Relaxed structures from a DFT study of W at the Σ7 (0001) twist grain boundary in hcp Ru

They can include metastable forms and reference structures, such as a clean host or a free molecule. Learned potentials proposed many of the starting structures, and made any amorphous part.

A slab (Ru251W), relaxed in r2SCAN with the first 42 atoms held:
252
Lattice="12.3917 0 0 -6.1959 10.7316 0 0 0 36.44" pbc="T T F"
Ru -0.404 1.616 17.037
Ru 4.999 2.562 17.022
Ru 7.678 3.186 17.038
Ru 5.791 5.193 17.037
Ru -1.197 6.139 17.022
Ru 1.482 6.764 17.038
Ru -0.404 8.771 17.037
Ru 4.999 9.717 17.022
Ru -4.714 10.341 17.038
Ru 4.094 0.047 17.108
Ru 6.776 0.592 17.065
Ru 9.41 1.075 17.054
Ru 2.312 2.092 17.068
Ru 10.29 3.625 17.108
Ru 0.58 4.17 17.065
Ru 3.214 4.652 17.054
Ru 8.508 5.67 17.068
Ru 4.094 7.202 17.108
Ru 6.776 7.747 17.065
Ru -2.982 8.229 17.054
Ru 2.312 9.247 17.068
Ru 2.089 3.521 19.33
Ru 8.285 7.098 19.33
Ru 2.089 10.676 19.33
Ru 5.636 0.456 19.384
Ru 2.968 0.955 19.371
Ru 0.403 1.478 19.4
Ru 10.098 1.994 19.373
Ru 7.394 2.418 19.402
Ru 4.719 3.048 19.416
Ru -0.56 4.034 19.384
Ru 9.164 4.532 19.371
Ru 6.599 5.055 19.4
Ru 3.901 5.571 19.373
Ru 1.198 5.995 19.402
Ru -1.477 6.625 19.416
Ru 5.636 7.611 19.384
Ru 2.968 8.11 19.371
Ru 0.403 8.633 19.4
Ru -2.294 9.148 19.373
Ru -4.998 9.573 19.402
Ru 4.719 10.202 19.416
Ru 8.221 0.069 6.501
Ru 10.876 0.579 6.504
Ru 1.141 1.093 6.504
Ru 3.796 1.603 6.503
Ru 6.453 2.112 6.504
Ru 9.106 2.623 6.503
Ru -0.628 3.134 6.503
Ru 2.026 3.646 6.501
Ru 4.68 4.156 6.504
Ru 7.337 4.67 6.504
Ru -2.4 5.181 6.503
Ru 0.257 5.689 6.504
Ru 2.91 6.2 6.503
Ru 5.569 6.711 6.503
Ru -4.17 7.223 6.501
Ru -1.516 7.733 6.504
Ru 1.141 8.247 6.504
Ru 3.796 8.758 6.503
Ru 6.453 9.266 6.504
Ru -3.286 9.777 6.503
Ru -0.627 10.289 6.503
Ru 4.092 0.069 8.549
Ru 6.747 0.581 8.547
Ru 9.404 1.092 8.547
Ru -0.333 1.602 8.546
Ru 2.323 2.113 8.548
Ru 4.977 2.625 8.545
Ru 7.633 3.135 8.546
Ru -2.103 3.646 8.549
Ru 0.551 4.158 8.547
Ru 3.208 4.67 8.547
Ru 5.862 5.179 8.546
Ru 8.519 5.69 8.548
Ru -1.219 6.202 8.545
Ru 1.437 6.713 8.546
Ru 4.092 7.223 8.549
Ru 6.747 7.735 8.547
Ru -2.988 8.247 8.547
Ru -0.333 8.757 8.546
Ru 2.323 9.267 8.548
Ru 4.977 9.779 8.545
Ru -4.758 10.29 8.546
Ru 8.223 0.068 10.673
Ru 10.878 0.58 10.687
Ru 1.143 1.089 10.684
Ru 3.796 1.6 10.68
Ru 6.452 2.111 10.686
Ru 9.109 2.623 10.68
Ru -0.629 3.135 10.679
Ru 2.027 3.645 10.673
Ru 4.682 4.157 10.687
Ru 7.339 4.667 10.684
Ru -2.4 5.177 10.68
Ru 0.257 5.688 10.685
Ru 2.913 6.2 10.68
Ru 5.567 6.712 10.679
Ru -4.169 7.222 10.673
Ru -1.514 7.734 10.687
Ru 1.143 8.244 10.684
Ru 3.796 8.754 10.68
Ru 6.452 9.265 10.686
Ru -3.283 9.777 10.68
Ru -0.629 10.289 10.679
Ru 4.095 0.065 12.846
Ru 6.751 0.578 12.835
Ru 9.402 1.089 12.837
Ru -0.339 1.601 12.833
Ru 2.325 2.11 12.836
Ru 4.983 2.617 12.831
Ru 7.636 3.141 12.833
Ru -2.101 3.643 12.846
Ru 0.555 4.155 12.835
Ru 3.206 4.666 12.837
Ru 5.857 5.178 12.832
Ru 8.521 5.687 12.836
Ru -1.213 6.194 12.831
Ru 1.441 6.718 12.833
Ru 4.095 7.22 12.846
Ru 6.751 7.732 12.835
Ru -2.99 8.244 12.837
Ru -0.339 8.755 12.832
Ru 2.325 9.264 12.836
Ru 4.983 9.771 12.831
Ru -4.755 10.295 12.832
Ru 8.223 0.06 14.926
Ru 2.027 3.637 14.925
Ru 8.223 7.214 14.925
Ru 10.87 0.563 14.966
Ru 1.134 1.105 14.961
Ru 3.791 1.589 14.961
Ru 6.475 2.107 14.961
Ru 9.115 2.619 14.969
Ru -0.623 3.142 14.962
Ru 4.673 4.14 14.966
Ru 7.329 4.682 14.961
Ru -2.404 5.166 14.961
Ru 0.279 5.684 14.962
Ru 2.92 6.196 14.969
Ru 5.573 6.719 14.962
Ru -1.522 7.717 14.966
Ru 1.134 8.259 14.961
Ru 3.792 8.743 14.961
Ru 6.475 9.262 14.961
Ru -3.276 9.773 14.969
Ru -0.623 10.297 14.961
Ru 1.524 0.429 21.48
Ru 11.258 0.976 21.475
Ru 8.606 1.466 21.477
Ru 5.923 1.977 21.47
Ru 3.271 2.491 21.48
Ru 0.632 3.007 21.472
Ru 10.357 3.514 21.51
Ru 7.719 4.006 21.477
Ru 5.063 4.554 21.479
Ru 2.409 5.042 21.48
Ru -0.275 5.555 21.474
Ru -2.924 6.067 21.478
Ru 6.826 6.585 21.47
Ru 4.165 7.093 21.51
Ru 1.524 7.585 21.475
Ru -1.133 8.131 21.476
Ru -3.786 8.62 21.477
Ru 5.922 9.132 21.471
Ru 3.272 9.644 21.478
Ru 0.63 10.162 21.47
Ru -2.031 10.667 21.511
Ru 5.644 0.442 23.6
Ru 2.987 0.955 23.594
Ru 0.344 1.46 23.599
Ru 10.07 1.98 23.602
Ru 7.414 2.482 23.607
Ru 4.761 3.01 23.6
Ru 2.104 3.514 23.61
Ru -0.553 4.023 23.593
Ru 9.184 4.535 23.602
Ru 6.539 5.042 23.607
Ru 3.879 5.556 23.596
Ru 1.211 6.062 23.598
Ru -1.439 6.584 23.609
Ru -4.092 7.09 23.594
Ru 5.645 7.599 23.602
Ru 2.991 8.113 23.601
Ru 0.342 8.622 23.606
Ru -2.319 9.133 23.604
Ru -4.98 9.636 23.607
Ru 4.755 10.159 23.608
Ru 2.104 10.668 23.593
Ru 1.515 0.45 25.755
Ru 11.25 0.957 25.756
Ru 8.601 1.466 25.761
Ru 5.94 1.977 25.754
Ru 3.292 2.481 25.753
Ru 0.618 2.997 25.752
Ru -2.026 3.513 25.767
Ru 7.708 4.021 25.756
Ru 5.049 4.532 25.754
Ru 2.402 5.055 25.754
Ru -0.252 5.551 25.753
Ru -2.913 6.065 25.76
Ru 6.825 6.579 25.759
Ru 4.171 7.087 25.767
Ru 1.515 7.6 25.757
Ru -1.14 8.11 25.755
Ru -3.795 8.62 25.761
Ru 5.94 9.134 25.754
Ru 3.28 9.639 25.76
Ru 0.627 10.161 25.759
Ru -2.028 10.665 25.767
Ru 5.648 0.441 27.894
Ru 2.988 0.944 27.897
Ru 0.337 1.453 27.9
Ru 10.069 1.977 27.893
Ru 7.423 2.483 27.896
Ru 4.772 3.006 27.9
W 2.105 3.51 27.923
Ru -0.557 4.028 27.898
Ru 9.18 4.535 27.891
Ru 6.531 5.042 27.891
Ru 3.886 5.556 27.898
Ru 1.208 6.071 27.9
Ru -1.433 6.577 27.891
Ru -4.091 7.087 27.885
Ru 5.653 7.602 27.892
Ru 2.993 8.111 27.893
Ru 0.336 8.629 27.895
Ru -2.319 9.124 27.892
Ru -4.977 9.643 27.891
Ru 4.754 10.149 27.896
Ru 2.105 10.665 27.889
Ru 1.518 0.435 29.943
Ru 11.246 0.945 29.936
Ru 8.603 1.467 29.942
Ru 5.952 1.978 29.936
Ru 10.352 3.522 29.939
Ru 7.708 4.019 29.937
Ru 5.062 4.539 29.943
Ru -0.264 5.557 29.942
Ru -2.909 6.067 29.936
Ru 6.827 6.574 29.937
Ru 4.188 7.093 29.939
Ru 1.51 7.608 29.936
Ru -1.135 8.108 29.936
Ru -3.797 8.622 29.937
Ru 5.941 9.136 29.936
Ru 3.281 9.638 29.942
Ru 0.627 10.16 29.943
Ru -2.03 10.646 29.939
Ru 3.296 2.481 29.958
Ru 0.619 2.993 29.959
Ru 2.401 5.057 29.958

A slab (Ru251W), relaxed in r2SCAN with the first 42 atoms held:
252
Lattice="12.3917 0 0 -6.1959 10.7316 0 0 0 36.44" pbc="T T F"
Ru -0.404 1.616 17.037
Ru 4.999 2.562 17.022
Ru 7.678 3.186 17.038
Ru 5.791 5.193 17.037
Ru -1.197 6.139 17.022
Ru 1.482 6.764 17.038
Ru -0.404 8.771 17.037
Ru 4.999 9.717 17.022
Ru -4.714 10.341 17.038
Ru 4.094 0.047 17.108
Ru 6.776 0.592 17.065
Ru 9.41 1.075 17.054
Ru 2.312 2.092 17.068
Ru 10.29 3.625 17.108
Ru 0.58 4.17 17.065
Ru 3.214 4.652 17.054
Ru 8.508 5.67 17.068
Ru 4.094 7.202 17.108
Ru 6.776 7.747 17.065
Ru -2.982 8.229 17.054
Ru 2.312 9.247 17.068
Ru 2.089 3.521 19.33
Ru 8.285 7.098 19.33
Ru 2.089 10.676 19.33
Ru 5.636 0.456 19.384
Ru 2.968 0.955 19.371
Ru 0.403 1.478 19.4
Ru 10.098 1.994 19.373
Ru 7.394 2.418 19.402
Ru 4.719 3.048 19.416
Ru -0.56 4.034 19.384
Ru 9.164 4.532 19.371
Ru 6.599 5.055 19.4
Ru 3.901 5.571 19.373
Ru 1.198 5.995 19.402
Ru -1.477 6.625 19.416
Ru 5.636 7.611 19.384
Ru 2.968 8.11 19.371
Ru 0.403 8.633 19.4
Ru -2.294 9.148 19.373
Ru -4.998 9.573 19.402
Ru 4.719 10.202 19.416
Ru 8.219 0.073 6.501
Ru 10.873 0.583 6.504
Ru 1.138 1.097 6.503
Ru 3.793 1.608 6.502
Ru 6.45 2.116 6.504
Ru 9.103 2.627 6.502
Ru -0.63 3.138 6.502
Ru 2.023 3.65 6.501
Ru 4.677 4.16 6.504
Ru 7.334 4.675 6.503
Ru -2.403 5.185 6.502
Ru 0.255 5.693 6.504
Ru 2.907 6.204 6.502
Ru 5.566 6.716 6.502
Ru -4.173 7.227 6.501
Ru -1.519 7.737 6.504
Ru 1.138 8.252 6.503
Ru 3.793 8.762 6.503
Ru 6.45 9.271 6.504
Ru -3.289 9.782 6.502
Ru -0.63 10.293 6.502
Ru 4.09 0.073 8.549
Ru 6.744 0.585 8.547
Ru 9.401 1.096 8.546
Ru -0.336 1.606 8.545
Ru 2.32 2.117 8.547
Ru 4.975 2.629 8.545
Ru 7.631 3.139 8.545
Ru -2.106 3.65 8.549
Ru 0.549 4.162 8.547
Ru 3.205 4.673 8.546
Ru 5.86 5.183 8.545
Ru 8.516 5.694 8.547
Ru -1.221 6.206 8.545
Ru 1.435 6.717 8.545
Ru 4.09 7.227 8.549
Ru 6.745 7.739 8.547
Ru -2.991 8.251 8.546
Ru -0.336 8.761 8.545
Ru 2.32 9.271 8.548
Ru 4.975 9.783 8.545
Ru -4.761 10.294 8.545
Ru 8.221 0.071 10.673
Ru 10.876 0.583 10.687
Ru 1.141 1.093 10.684
Ru 3.794 1.603 10.679
Ru 6.45 2.115 10.685
Ru 9.107 2.626 10.68
Ru -0.631 3.138 10.679
Ru 2.025 3.648 10.673
Ru 4.68 4.16 10.687
Ru 7.336 4.67 10.684
Ru -2.402 5.181 10.679
Ru 0.254 5.692 10.685
Ru 2.911 6.203 10.68
Ru 5.564 6.715 10.679
Ru -4.171 7.226 10.673
Ru -1.516 7.738 10.686
Ru 1.141 8.247 10.684
Ru 3.794 8.758 10.679
Ru 6.45 9.269 10.685
Ru -3.285 9.78 10.68
Ru -0.631 10.293 10.679
Ru 4.094 0.068 12.846
Ru 6.749 0.58 12.835
Ru 9.4 1.092 12.837
Ru -0.34 1.603 12.832
Ru 2.323 2.112 12.836
Ru 4.981 2.619 12.83
Ru 7.635 3.143 12.832
Ru -2.102 3.645 12.846
Ru 0.553 4.157 12.835
Ru 3.204 4.669 12.837
Ru 5.855 5.18 12.833
Ru 8.519 5.69 12.836
Ru -1.215 6.197 12.83
Ru 1.439 6.72 12.833
Ru 4.094 7.222 12.846
Ru 6.749 7.734 12.835
Ru -2.991 8.246 12.837
Ru -0.34 8.757 12.832
Ru 2.323 9.267 12.836
Ru 4.981 9.773 12.831
Ru -4.757 10.298 12.832
Ru 8.223 0.062 14.926
Ru 2.026 3.639 14.926
Ru 8.222 7.215 14.926
Ru 10.869 0.564 14.966
Ru 1.133 1.106 14.961
Ru 3.791 1.59 14.961
Ru 6.474 2.109 14.961
Ru 9.115 2.62 14.968
Ru -0.624 3.143 14.961
Ru 4.673 4.141 14.966
Ru 7.329 4.683 14.962
Ru -2.405 5.167 14.96
Ru 0.279 5.686 14.962
Ru 2.919 6.197 14.969
Ru 5.572 6.721 14.962
Ru -1.523 7.718 14.966
Ru 1.133 8.261 14.961
Ru 3.791 8.745 14.961
Ru 6.474 9.263 14.962
Ru -3.277 9.774 14.969
Ru -0.624 10.298 14.962
Ru 1.525 0.429 21.477
Ru 11.26 0.975 21.478
Ru 8.606 1.465 21.478
Ru 5.922 1.976 21.471
Ru 3.273 2.489 21.478
Ru 0.631 3.007 21.471
Ru 10.36 3.514 21.518
Ru 7.719 4.005 21.478
Ru 5.063 4.554 21.477
Ru 2.41 5.043 21.476
Ru -0.273 5.555 21.473
Ru -2.923 6.066 21.479
Ru 6.826 6.584 21.469
Ru 4.164 7.091 21.513
Ru 1.524 7.583 21.477
Ru -1.133 8.131 21.476
Ru -3.786 8.62 21.477
Ru 5.922 9.131 21.472
Ru 3.273 9.643 21.477
Ru 0.63 10.161 21.47
Ru -2.032 10.668 21.513
Ru 5.643 0.441 23.604
Ru 2.991 0.955 23.605
Ru 0.342 1.464 23.606
Ru 10.072 1.977 23.603
Ru 7.413 2.482 23.606
Ru 4.758 3.005 23.609
Ru 2.106 3.511 23.593
Ru -0.55 4.02 23.6
Ru 9.185 4.534 23.601
Ru 6.538 5.041 23.606
Ru 3.875 5.555 23.604
Ru 1.218 6.06 23.606
Ru -1.438 6.582 23.607
Ru -4.091 7.091 23.593
Ru 5.645 7.596 23.601
Ru 2.99 8.112 23.602
Ru 0.343 8.618 23.607
Ru -2.32 9.134 23.606
Ru -4.979 9.636 23.607
Ru 4.759 10.158 23.608
Ru 2.103 10.665 23.593
Ru 11.258 0.956 25.747
Ru 7.709 4.014 25.748
Ru -0.259 5.558 25.746
Ru 1.513 0.445 25.759
Ru 8.591 1.468 25.754
Ru 5.944 1.976 25.756
Ru 3.286 2.485 25.762
Ru 0.63 2.993 25.753
Ru -2.025 3.509 25.77
Ru 5.053 4.531 25.754
Ru 2.4 5.04 25.759
Ru -2.906 6.066 25.753
Ru 6.827 6.576 25.758
Ru 4.171 7.086 25.765
Ru 1.516 7.6 25.755
Ru -1.141 8.106 25.758
Ru -3.795 8.621 25.762
Ru 5.943 9.128 25.752
Ru 3.284 9.643 25.759
Ru 0.628 10.153 25.761
Ru -2.025 10.664 25.773
Ru 5.65 0.444 27.895
Ru 2.988 0.953 27.894
Ru 0.338 1.464 27.905
Ru 10.073 1.975 27.899
Ru 7.417 2.484 27.906
Ru 4.766 2.997 27.895
Ru 2.108 3.507 27.886
Ru -0.549 4.019 27.899
Ru 9.188 4.53 27.898
Ru 6.532 5.042 27.888
Ru 3.872 5.551 27.887
Ru 1.223 6.063 27.889
Ru -1.435 6.575 27.906
Ru -4.089 7.087 27.886
Ru 5.651 7.592 27.887
Ru 2.994 8.111 27.886
Ru 0.335 8.615 27.894
Ru -2.318 9.125 27.895
Ru -4.977 9.643 27.894
Ru 4.761 10.149 27.889
Ru 2.105 10.662 27.886
Ru 1.515 0.441 29.947
Ru 11.269 0.937 29.949
Ru 5.942 1.977 29.947
Ru 3.286 2.477 29.941
W -2.024 3.508 29.937
Ru 7.69 4.013 29.949
Ru 5.057 4.54 29.936
Ru 2.398 5.042 29.933
Ru -0.248 5.575 29.949
Ru 6.829 6.571 29.933
Ru 4.171 7.085 29.935
Ru 1.525 7.592 29.937
Ru -1.137 8.107 29.947
Ru -3.787 8.623 29.941
Ru 5.935 9.125 29.936
Ru 3.289 9.643 29.933
Ru 0.625 10.156 29.942
Ru -2.025 10.662 29.94
Ru 8.58 1.455 29.952
Ru 0.648 2.986 29.953
Ru -2.909 6.085 29.951
